Relaxed surfaces of Zr9Be8Si8PbBi (P3m1)

Miller indices refer to the conventional cell with roughly a = 3.7 Å, c = 36.2 Å. A slab's termination, or an adsorbate's site, needn't be the most stable one. Unless it was free, the lattice is the bulk crystal's, which may come from another functional.

A (01-15) slab (32 Be, 4 Bi, 4 Pb, 32 Si and 36 Zr atoms), relaxed in r2SCAN with the first 40 atoms held:
108
Lattice="3.7201 0 0 -1.86 39.5471 0 0 0 26.7587" pbc="T T F"
Si 0 3.214 11.414
Si 1.86 11.145 11.404
Si 1.86 26.892 11.436
Si 0 34.828 11.424
Zr 1.86 5.31 11.655
Zr 0 13.153 11.684
Zr 1.86 21.125 11.656
Zr 0 28.987 11.677
Zr 1.86 36.923 11.666
Si 0 7.405 11.896
Si 0 23.157 11.926
Si 1.86 31.083 11.919
Si 0 39.016 11.908
Pb 0 16.191 12.681
Be 1.86 7.832 12.882
Be 1.86 23.551 12.926
Be 0 31.517 12.901
Be 1.86 39.451 12.89
Zr 1.86 1.998 13.132
Zr 0 9.929 13.122
Zr 1.86 33.612 13.143
Zr 0 25.681 13.152
Be 0 4.092 13.374
Be 1.86 12.049 13.353
Be 1.86 27.778 13.393
Be 0 35.706 13.385
Bi 0 19.447 13.581
Si 0 12.457 14.346
Si 1.86 4.526 14.356
Si 0 28.205 14.378
Si 1.86 36.14 14.367
Zr 0 6.622 14.597
Zr 1.86 14.465 14.627
Zr 0 22.437 14.599
Zr 1.86 30.3 14.62
Zr 0 38.235 14.608
Si 1.86 8.717 14.839
Si 0 0.781 14.85
Si 1.86 24.469 14.868
Si 0 32.395 14.861
Be 1.86 24.395 7.867
Be 0 32.188 7.874
Bi 0 17.139 8.192
Si 0 25.526 8.402
Si 1.86 33.357 8.405
Si 1.86 1.908 8.471
Si 0 9.783 8.464
Zr 0 3.929 8.811
Zr 1.86 11.668 8.79
Si 1.86 22.07 8.762
Zr 1.86 27.709 8.85
Si 0 29.852 8.78
Zr 0 35.551 8.833
Si 1.86 5.953 8.868
Zr 0 20.04 8.947
Si 1.86 37.547 8.885
Pb 1.86 14.66 9.467
Be 0 6.532 9.826
Be 0 38.141 9.833
Be 1.86 30.153 9.945
Be 0 22.318 9.968
Zr 0 0.714 10.177
Zr 1.86 8.623 10.172
Zr 0 32.292 10.342
Be 0 10.694 10.432
Zr 1.86 24.423 10.359
Be 0 26.455 10.406
Be 1.86 34.313 10.41
Be 1.86 2.745 10.458
Bi 1.86 18.136 10.616
Pb 1.86 17.501 15.568
Be 1.86 1.259 15.858
Be 0 9.158 15.878
Be 0 24.898 15.882
Be 1.86 32.857 15.851
Zr 0 3.31 16.073
Zr 1.86 11.212 16.064
Zr 1.86 27.007 16.112
Zr 0 34.937 16.086
Be 1.86 5.398 16.302
Be 0 13.311 16.281
Be 1.86 37.022 16.338
Be 0 29.076 16.351
Bi 1.86 20.913 16.867
Si 0 5.84 17.306
Si 1.86 13.712 17.297
Zr 0 15.68 17.421
Zr 1.86 23.765 17.419
Si 1.86 29.551 17.436
Zr 0 31.589 17.422
Si 0 37.49 17.414
Zr 1.86 39.537 17.425
Zr 1.86 7.886 17.464
Si 1.86 33.597 17.946
Si 1.86 2.04 17.953
Si 0 9.939 17.99
Si 0 25.658 18.004
Pb 0 18.637 18.183
Be 0 2.76 18.777
Be 1.86 10.694 18.795
Be 1.86 26.352 18.833
Be 0 34.285 18.798
Zr 1.86 36.116 18.834
Zr 1.86 4.656 18.902
Zr 0 12.567 18.907
Zr 0 28.192 18.855
Be 1.86 14.647 19.242
Be 0 6.683 19.301

A (10-12) slab (32 Be, 4 Bi, 4 Pb, 32 Si and 36 Zr atoms), relaxed in r2SCAN with the first 38 atoms held:
108
Lattice="3.7201 0 0 0 36.688 0 0 0 27.583" pbc="T T F"
Si 1.86 33.959 11.831
Zr 1.86 10.137 11.944
Pb 0 16.132 11.923
Zr 0 28.417 11.933
Be 0 4.599 12.047
Si 1.86 22.887 12.037
Be 1.86 0.84 12.468
Zr 1.86 13.612 12.564
Zr 0 31.987 12.57
Si 0 8.171 12.685
Be 1.86 26.454 12.674
Si 1.86 4.407 13.104
Be 0 22.651 13.086
Zr 0 35.556 13.207
Be 0 11.762 13.325
Si 1.86 30.016 13.309
Be 1.86 7.971 13.74
Si 0 26.253 13.729
Zr 0 2.436 13.843
Zr 1.86 20.791 13.845
Be 1.86 33.584 13.946
Si 1.86 11.542 14.377
Be 0 29.824 14.366
Zr 0 6.006 14.48
Bi 0 18.322 14.495
Zr 1.86 24.287 14.469
Si 1.86 0.465 14.582
Si 0 33.393 15.002
Zr 0 9.571 15.116
Pb 1.86 15.567 15.095
Zr 1.86 27.852 15.105
Be 1.86 4.033 15.219
Si 0 22.321 15.209
Be 0 0.274 15.639
Zr 0 13.047 15.736
Zr 1.86 31.421 15.742
Be 0 25.888 15.845
Si 1.86 7.605 15.856
Be 1.86 35.572 7.746
Zr 0 3.381 7.757
Bi 0 19.422 7.913
Zr 1.86 21.714 7.851
Be 0 30.895 7.979
Si 1.86 1.363 8.078
Si 1.86 12.637 8.058
Zr 1.86 25.439 8.349
Zr 0 7.02 8.359
Si 0 34.619 8.529
Be 1.86 5.104 8.732
Si 0 23.504 8.676
Zr 0 10.794 8.859
Zr 1.86 29.048 8.85
Pb 1.86 16.683 9.1
Be 0 1.337 9.282
Si 1.86 8.751 9.352
Zr 0 14.085 9.423
Be 0 27.07 9.388
Zr 1.86 32.586 9.425
Si 0 4.921 9.926
Be 1.86 23.287 9.918
Si 0 30.636 10.119
Be 1.86 12.318 10.195
Zr 1.86 36.114 10.188
Be 0 8.544 10.535
Si 1.86 26.885 10.545
Zr 1.86 2.951 10.629
Zr 0 21.4 10.596
Be 0 34.166 10.711
Si 0 12.097 11.231
Be 1.86 30.411 11.197
Zr 1.86 6.573 11.263
Bi 1.86 18.979 11.29
Zr 0 24.867 11.26
Si 0 1.026 11.422
Si 0 3.826 16.281
Be 1.86 22.107 16.313
Zr 1.86 34.983 16.402
Be 1.86 11.158 16.475
Si 0 29.418 16.465
Si 1.86 25.75 16.945
Zr 1.86 1.932 17.011
Be 0 7.41 16.988
Zr 0 20.306 17.068
Be 0 32.995 17.136
Bi 1.86 17.745 17.428
Zr 1.86 5.464 17.491
Si 0 10.921 17.547
Zr 0 23.785 17.475
Be 1.86 29.188 17.521
Si 0 0.028 17.88
Pb 0 14.992 18.239
Zr 1.86 8.98 18.273
Zr 0 27.271 18.327
Si 1.86 32.774 18.302
Be 0 3.362 18.449
Si 1.86 21.794 18.507
Zr 1.86 12.5 18.747
Zr 0 30.705 18.83
Be 1.86 36.247 18.905
Be 1.86 25.34 19.141
Si 0 6.999 19.166
Zr 0 34.478 19.346
Si 1.86 3.701 19.58
Be 0 22.446 19.639
Be 0 10.744 19.705
Si 1.86 28.877 19.658
Be 1.86 5.95 19.976
Si 0 24.647 20.087

A (01-12) slab (32 Be, 4 Bi, 4 Pb, 32 Si and 36 Zr atoms), relaxed in r2SCAN with the first 43 atoms held:
108
Lattice="3.7201 0 0 0 36.688 0 0 0 27.3576" pbc="T T F"
Si 1.86 13.428 11.39
Be 0 31.71 11.401
Zr 1.86 0.566 11.502
Be 0 6.108 11.605
Si 1.86 24.396 11.615
Be 1.86 9.857 12.027
Si 0 28.139 12.038
Zr 0 15.31 12.145
Zr 1.86 33.685 12.139
Si 0 2.54 12.241
Bi 1.86 20.396 12.328
Si 1.86 6.293 12.662
Be 0 24.537 12.68
Zr 0 11.834 12.765
Zr 1.86 30.115 12.776
Be 0 35.659 12.878
Be 1.86 2.726 13.299
Zr 0 8.27 13.401
Zr 1.86 26.55 13.412
Be 1.86 13.836 13.498
Si 0 32.091 13.514
Pb 0 18.018 13.843
Si 1.86 35.845 13.936
Zr 0 4.699 14.038
Zr 1.86 23.054 14.036
Si 1.86 10.245 14.139
Be 0 28.528 14.15
Si 0 13.994 14.561
Be 1.86 32.276 14.572
Zr 0 1.132 14.674
Be 1.86 6.674 14.776
Si 0 24.962 14.786
Be 0 10.423 15.198
Si 1.86 28.705 15.209
Zr 1.86 15.876 15.316
Zr 0 34.251 15.311
Si 1.86 3.106 15.413
Bi 0 20.962 15.5
Si 0 6.859 15.834
Zr 1.86 12.4 15.936
Be 1.86 25.103 15.852
Zr 0 30.681 15.948
Be 1.86 36.225 16.049
Si 1.86 34.697 7.606
Si 1.86 8.074 7.76
Zr 0 3.737 7.92
Zr 1.86 22.217 7.896
Be 0 26.589 7.935
Si 0 12.77 8.216
Si 0 24.199 8.215
Be 1.86 31.135 8.167
Be 1.86 5.739 8.253
Pb 0 16.991 8.291
Bi 0 20.038 8.449
Zr 0 36.561 8.421
Be 0 8.914 8.734
Si 1.86 27.513 8.74
Si 1.86 1.969 8.892
Zr 1.86 14.585 8.958
Zr 0 33.142 9.007
Si 0 5.878 9.43
Be 1.86 24.156 9.473
Zr 1.86 11.257 9.585
Zr 0 29.542 9.62
Be 1.86 35.049 9.735
Be 0 2.156 10.086
Be 0 13.204 10.339
Si 1.86 31.52 10.309
Zr 1.86 7.708 10.406
Zr 0 26.022 10.396
Zr 0 22.545 10.705
Zr 1.86 4.163 10.819
Si 0 35.272 10.785
Si 0 9.689 10.899
Pb 1.86 17.505 10.939
Be 1.86 27.967 10.917
Be 0 3.304 16.545
Zr 1.86 8.803 16.612
Be 0 14.377 16.65
Zr 0 27.138 16.604
Si 1.86 32.67 16.664
Zr 1.86 5.26 17.064
Zr 0 23.567 17.106
Si 0 36.426 17.142
Pb 1.86 18.539 17.158
Si 0 10.811 17.331
Be 1.86 29.115 17.344
Si 1.86 14.531 17.734
Be 0 32.903 17.714
Zr 1.86 1.712 17.835
Be 0 7.189 17.965
Si 1.86 25.383 18.073
Zr 0 16.35 18.392
Zr 1.86 34.802 18.439
Be 1.86 10.965 18.513
Bi 1.86 21.467 18.469
Si 0 29.337 18.521
Si 0 3.771 18.725
Zr 0 12.97 18.995
Zr 1.86 31.395 19.03
Be 0 25.834 19.079
Si 1.86 7.224 19.163
Be 0 0.109 19.286
Be 1.86 4.742 19.51
Zr 0 9.251 19.489
Zr 1.86 27.611 19.533
Be 1.86 14.956 19.839
Si 0 33.259 19.845

A (10-14) slab (32 Be, 4 Bi, 4 Pb, 32 Si and 36 Zr atoms), relaxed in r2SCAN with the first 41 atoms held:
108
Lattice="3.7201 0 0 0 38.3479 0 0 0 26.949" pbc="T T F"
Zr 1.86 28.27 11.346
Zr 1.86 9.157 11.368
Be 1.86 22.393 11.53
Si 1.86 3.314 11.564
Si 0 7.095 11.773
Be 0 26.211 11.752
Zr 0 1.248 11.967
Zr 0 20.433 11.971
Bi 1.86 17.89 12.203
Si 0 33.752 12.162
Pb 0 15.073 12.339
Si 1.86 37.53 12.37
Zr 1.86 12.482 12.554
Zr 1.86 31.685 12.565
Be 1.86 6.724 12.78
Si 1.86 25.839 12.759
Be 0 10.531 12.998
Si 0 29.619 12.968
Zr 0 4.664 13.186
Zr 0 23.777 13.164
Be 0 37.166 13.38
Be 1.86 2.596 13.588
Si 1.86 21.716 13.569
Zr 1.86 35.1 13.783
Si 1.86 10.14 13.999
Be 1.86 29.255 13.978
Be 0 33.033 14.186
Zr 0 8.074 14.402
Zr 0 27.187 14.381
Si 0 2.232 14.598
Be 0 21.31 14.564
Si 1.86 6.013 14.807
Be 1.86 25.128 14.786
Zr 1.86 0.165 15.001
Zr 1.86 19.35 15.005
Bi 0 16.807 15.238
Si 1.86 32.669 15.196
Pb 1.86 13.991 15.373
Si 0 36.447 15.404
Zr 0 11.399 15.589
Zr 0 30.603 15.599
Si 1.86 23.874 7.558
Be 1.86 5.686 7.824
Si 1.86 12.164 7.925
Be 1.86 31.478 7.896
Zr 1.86 37.179 7.914
Be 0 35.37 8.058
Si 0 4.535 8.442
Zr 0 10.175 8.436
Zr 0 29.4 8.438
Si 1.86 8.023 8.542
Be 0 23.531 8.492
Be 1.86 27.487 8.636
Si 1.86 34.7 8.944
Zr 1.86 2.432 9.027
Zr 1.86 21.554 8.962
Bi 0 19.11 9.078
Si 0 0.346 9.22
Zr 0 13.421 9.473
Pb 1.86 16.067 9.578
Si 0 26.919 9.609
Zr 0 32.722 9.627
Be 0 7.819 9.732
Si 1.86 30.694 9.926
Be 1.86 11.535 9.979
Zr 1.86 24.866 10.145
Zr 1.86 5.748 10.302
Be 1.86 38.283 10.333
Be 0 3.756 10.521
Si 0 22.808 10.539
Zr 0 36.21 10.724
Si 0 11.194 10.979
Be 0 30.344 10.968
Be 1.86 34.129 11.111
Be 0 5.64 15.864
Si 0 24.803 15.864
Be 1.86 9.436 16.003
Si 1.86 28.551 15.985
Zr 1.86 3.55 16.243
Zr 1.86 22.709 16.221
Be 1.86 36.002 16.45
Be 0 1.475 16.636
Si 0 20.656 16.601
Zr 0 34.012 16.667
Si 0 9.055 17.02
Be 0 28.21 16.999
Be 1.86 31.918 17.235
Zr 1.86 7.05 17.367
Zr 1.86 26.206 17.457
Si 1.86 1.062 17.749
Be 1.86 20.214 17.707
Zr 0 18.318 17.837
Zr 0 37.326 17.942
Si 0 5.048 18.017
Be 0 24.137 17.961
Bi 1.86 15.841 18.094
Pb 0 12.923 18.372
Si 0 31.708 18.428
Zr 1.86 10.381 18.471
Zr 1.86 29.536 18.533
Si 1.86 35.209 18.526
Be 1.86 4.38 18.906
Zr 0 21.715 19
Si 1.86 23.644 18.955
Si 0 27.566 19.048
Zr 0 2.575 19.056
Be 0 8.48 19.096
Be 0 34.045 19.145

A (01-14) slab (32 Be, 4 Bi, 4 Pb, 32 Si and 36 Zr atoms), relaxed in r2SCAN with the first 40 atoms held:
108
Lattice="3.7201 0 0 0 38.3479 0 0 0 26.9448" pbc="T T F"
Pb 0 16.517 11.178
Si 0 35.195 11.354
Be 1.86 12.335 11.529
Si 1.86 31.423 11.56
Zr 1.86 37.265 11.756
Si 1.86 4.758 11.952
Be 1.86 23.836 11.987
Si 0 0.986 12.158
Bi 0 19.694 12.324
Zr 0 6.829 12.354
Zr 0 25.942 12.375
Si 0 12.666 12.551
Be 0 31.781 12.572
Si 1.86 8.9 12.755
Be 1.86 28.015 12.776
Zr 1.86 14.647 12.985
Zr 1.86 33.851 12.974
Be 1.86 1.345 13.17
Be 0 35.92 13.376
Zr 0 3.413 13.572
Zr 0 22.598 13.569
Be 0 9.25 13.77
Si 0 28.365 13.791
Be 1.86 5.483 13.974
Si 1.86 24.603 13.993
Zr 1.86 11.322 14.171
Pb 1.86 17.599 14.212
Zr 1.86 30.435 14.193
Si 1.86 36.278 14.389
Be 0 13.418 14.564
Si 0 32.506 14.594
Zr 0 0 14.79
Si 0 5.841 14.987
Be 0 24.919 15.021
Si 1.86 2.069 15.192
Zr 1.86 7.912 15.388
Bi 1.86 20.777 15.359
Zr 1.86 27.025 15.41
Si 1.86 13.749 15.586
Be 1.86 32.864 15.607
Zr 0 1.354 7.699
Be 0 7.085 7.68
Si 0 26.242 7.729
Be 1.86 3.157 7.842
Si 1.86 22.463 7.796
Zr 0 20.577 7.863
Zr 1.86 9.114 8.225
Zr 1.86 28.225 8.228
Si 1.86 34.124 8.323
Pb 1.86 15.525 8.444
Si 0 30.232 8.438
Be 0 11.003 8.488
Si 0 3.824 8.735
Be 0 22.947 8.827
Zr 0 36.071 8.817
Bi 1.86 18.546 8.937
Si 1.86 38.182 9
Zr 1.86 5.802 9.414
Si 1.86 11.632 9.373
Zr 1.86 24.964 9.362
Be 1.86 30.728 9.436
Si 0 7.824 9.72
Be 0 26.941 9.774
Zr 0 32.798 9.925
Zr 0 13.581 10.027
Be 0 0.251 10.118
Be 1.86 34.797 10.368
Zr 1.86 2.317 10.511
Zr 1.86 21.534 10.493
Be 1.86 8.178 10.756
Si 1.86 27.312 10.783
Be 0 4.395 10.9
Si 0 23.555 10.923
Zr 0 10.239 11.15
Zr 0 29.367 11.172
Si 0 9.956 15.769
Be 0 29.094 15.793
Zr 0 15.721 16.035
Zr 0 34.941 16.018
Be 0 2.485 16.271
Be 1.86 37.028 16.393
Zr 1.86 4.497 16.463
Zr 1.86 23.639 16.53
Be 1.86 10.3 16.777
Si 1.86 29.46 16.825
Be 0 6.595 17.028
Zr 0 31.486 17.138
Zr 0 12.299 17.195
Si 0 25.62 17.182
Pb 0 18.787 17.28
Si 0 37.42 17.431
Be 1.86 14.348 17.699
Zr 1.86 1.133 17.801
Si 1.86 33.509 17.802
Be 1.86 26.242 18.074
Si 1.86 6.811 18.215
Si 0 3.32 18.334
Zr 0 8.988 18.319
Bi 0 21.851 18.282
Zr 0 28.147 18.314
Zr 1.86 16.751 18.581
Si 0 14.864 18.71
Be 0 34.189 18.672
Si 1.86 10.973 18.816
Be 1.86 30.16 18.88
Zr 1.86 36.073 18.911
Be 1.86 4.458 18.954
Be 0 38.047 19.506

A (10-15) slab (32 Be, 4 Bi, 4 Pb, 32 Si and 36 Zr atoms), relaxed in r2SCAN with the first 46 atoms held:
108
Lattice="3.7201 0 0 1.86 39.5471 0 0 0 25.8332" pbc="T T F"
Zr 3.72 7.304 10.718
Zr 3.72 23.056 10.688
Zr 1.86 30.987 10.697
Zr 3.72 38.92 10.708
Si 1.86 20.97 10.933
Si 3.72 28.896 10.94
Si 1.86 5.218 10.963
Si 1.86 36.829 10.951
Be 3.72 4.77 11.939
Be 3.72 20.489 11.894
Be 1.86 28.455 11.92
Be 3.72 36.389 11.931
Pb 1.86 13.129 12.139
Zr 1.86 2.685 12.185
Zr 3.72 10.529 12.156
Bi 3.72 15.947 12.221
Zr 1.86 18.501 12.183
Zr 3.72 26.363 12.162
Zr 1.86 34.298 12.174
Be 3.72 0.592 12.427
Be 1.86 8.549 12.449
Be 1.86 24.279 12.409
Be 3.72 32.206 12.417
Si 1.86 0.152 13.407
Si 3.72 8.083 13.417
Si 3.72 23.83 13.385
Si 1.86 31.766 13.396
Zr 1.86 21.744 13.63
Zr 3.72 29.675 13.639
Zr 1.86 5.992 13.66
Zr 1.86 37.608 13.65
Si 3.72 3.906 13.905
Si 3.72 19.658 13.875
Si 1.86 27.584 13.883
Si 3.72 35.517 13.893
Be 1.86 19.177 14.837
Be 1.86 3.458 14.881
Be 3.72 27.143 14.862
Be 1.86 35.077 14.873
Zr 3.72 1.373 15.127
Zr 1.86 9.216 15.098
Pb 3.72 11.817 15.082
Zr 3.72 17.188 15.126
Zr 1.86 25.051 15.105
Zr 3.72 32.986 15.116
Bi 1.86 14.635 15.163
Si 1.86 2.77 7.539
Si 3.72 10.641 7.536
Si 3.72 26.43 7.508
Si 1.86 34.386 7.525
Zr 3.72 0.751 7.874
Si 3.72 6.613 7.935
Zr 1.86 8.611 7.878
Si 3.72 22.337 7.921
Zr 1.86 24.41 7.856
Si 1.86 30.35 7.92
Zr 3.72 32.366 7.864
Si 3.72 38.283 7.931
Be 1.86 6.041 8.888
Be 1.86 21.805 8.887
Be 3.72 29.763 8.871
Be 1.86 37.692 8.879
Zr 3.72 3.956 9.248
Zr 1.86 11.735 9.203
Bi 1.86 17.38 9.162
Zr 1.86 27.641 9.206
Zr 3.72 35.579 9.224
Zr 3.72 19.812 9.329
Be 1.86 1.925 9.521
Be 3.72 9.829 9.532
Pb 3.72 14.356 9.469
Be 3.72 25.594 9.491
Be 1.86 33.544 9.509
Si 3.72 1.467 10.491
Si 1.86 9.369 10.49
Si 1.86 25.151 10.467
Si 3.72 33.086 10.48
Be 3.72 22.981 15.33
Be 1.86 30.893 15.338
Be 3.72 7.224 15.362
Be 3.72 38.829 15.35
Si 1.86 6.761 16.344
Si 1.86 22.536 16.327
Si 3.72 30.453 16.343
Si 1.86 38.387 16.353
Zr 3.72 4.736 16.534
Zr 3.72 20.498 16.478
Zr 1.86 28.409 16.498
Zr 3.72 36.344 16.508
Si 1.86 2.667 17.02
Si 1.86 18.483 16.991
Si 3.72 26.347 17.001
Si 1.86 34.28 17.011
Be 3.72 1.923 17.838
Be 3.72 17.709 17.792
Be 1.86 25.604 17.816
Be 3.72 33.536 17.828
Zr 1.86 0.033 17.938
Zr 3.72 7.987 17.892
Bi 3.72 13.455 17.928
Zr 1.86 15.926 17.872
Zr 3.72 23.71 17.916
Zr 1.86 31.646 17.927
Pb 1.86 10.551 17.968
Be 1.86 21.659 18.314
Be 3.72 29.607 18.34
Be 1.86 6.062 18.384
Be 1.86 37.541 18.351

A (01-13) slab (32 Be, 4 Bi, 4 Pb, 32 Si and 36 Zr atoms), relaxed in r2SCAN with the first 41 atoms held:
108
Lattice="3.7201 0 0 -1.86 37.3886 0 0 0 27.39" pbc="T T F"
Zr 0 10.502 11.525
Be 0 27.253 11.489
Be 1.86 31.023 11.592
Si 0 1.197 11.792
Zr 1.86 21.79 11.839
Si 1.86 4.973 11.893
Be 1.86 12.559 12.086
Pb 0 16.756 12.075
Zr 0 33.054 12.16
Si 0 23.754 12.425
Zr 0 7.004 12.461
Si 1.86 27.519 12.529
Be 1.86 35.083 12.729
Be 1.86 1.472 12.83
Si 1.86 9.036 13.029
Si 0 12.806 13.132
Zr 0 29.55 13.098
Zr 0 3.501 13.398
Bi 0 19.829 13.476
Be 1.86 23.985 13.475
Zr 1.86 14.745 13.724
Si 1.86 31.582 13.666
Si 0 35.358 13.767
Be 1.86 5.531 13.967
Zr 0 26.053 14.033
Be 0 9.302 14.069
Zr 0 0 14.335
Zr 1.86 11.335 14.637
Be 1.86 28.086 14.601
Be 0 31.856 14.704
Si 1.86 2.03 14.904
Si 0 5.805 15.005
Zr 0 22.622 14.951
Be 0 13.392 15.198
Pb 1.86 17.588 15.187
Zr 1.86 33.886 15.272
Si 1.86 24.586 15.538
Zr 1.86 7.837 15.573
Si 0 28.352 15.642
Be 0 35.916 15.841
Be 0 2.304 15.942
Si 0.001 33.756 7.546
Be 0 7.742 7.778
Be 1.861 2.912 7.943
Zr 1.86 13.544 7.948
Zr 0 24.498 8.051
Zr 1.86 35.728 8.216
Be 1.86 26.304 8.317
Pb 0.003 16.026 8.42
Be 0.001 30.108 8.443
Si 1.86 0.502 8.485
Zr 1.86 9.663 8.509
Si 0 3.996 8.649
Be 0 11.744 8.841
Zr 1.86 32.291 9.048
Zr -0.001 20.918 9.187
Si 1.86 22.895 9.188
Si 0 26.899 9.252
Zr 1.86 6.137 9.37
Be 0 34.271 9.632
Be 0 0.619 9.688
Si 0 8.152 9.896
Si 1.859 11.927 10.014
Zr 1.86 28.79 10.091
Bi 1.86 18.859 10.201
Zr 1.86 2.663 10.424
Be 0 23.22 10.37
Si 0 30.799 10.514
Zr -0.001 13.902 10.631
Si 1.86 34.54 10.668
Be 0 4.659 10.777
Zr 1.86 25.224 10.912
Be 1.86 8.448 10.957
Zr 0 36.587 11.198
Si 0 9.893 16.123
Zr 1.86 30.359 16.23
Si 1.86 13.59 16.266
Zr 1.86 4.338 16.533
Bi 1.858 20.625 16.636
Be 0 24.931 16.627
Zr 0 15.539 16.664
Si 0 32.402 16.764
Si 1.86 36.147 16.916
Zr 1.86 26.928 16.983
Be 0 6.37 17.096
Be 1.86 10.198 17.157
Zr 1.86 0.768 17.352
Be 0 28.949 17.747
Zr 0 12.172 17.818
Be 1.86 32.68 17.798
Zr 1.86 23.649 18.102
Si 0 2.691 18.165
Si 1.86 6.689 18.244
Be 1.86 14.246 18.332
Zr 0 34.657 18.375
Zr 0 8.791 18.581
Si -0.001 25.669 18.741
Si 1.86 29.096 18.949
Be 1.86 36.81 18.994
Be 1.86 3.284 19.119
Bi 0 21.341 19.093
Pb 1.861 16.774 19.166
Zr 0 31.235 19.224
Si 1.86 10.67 19.262
Zr 0 5.064 19.414
Si 0 14.59 19.406
Be 1.859 26.746 19.469
Si 1.86 33.203 19.885
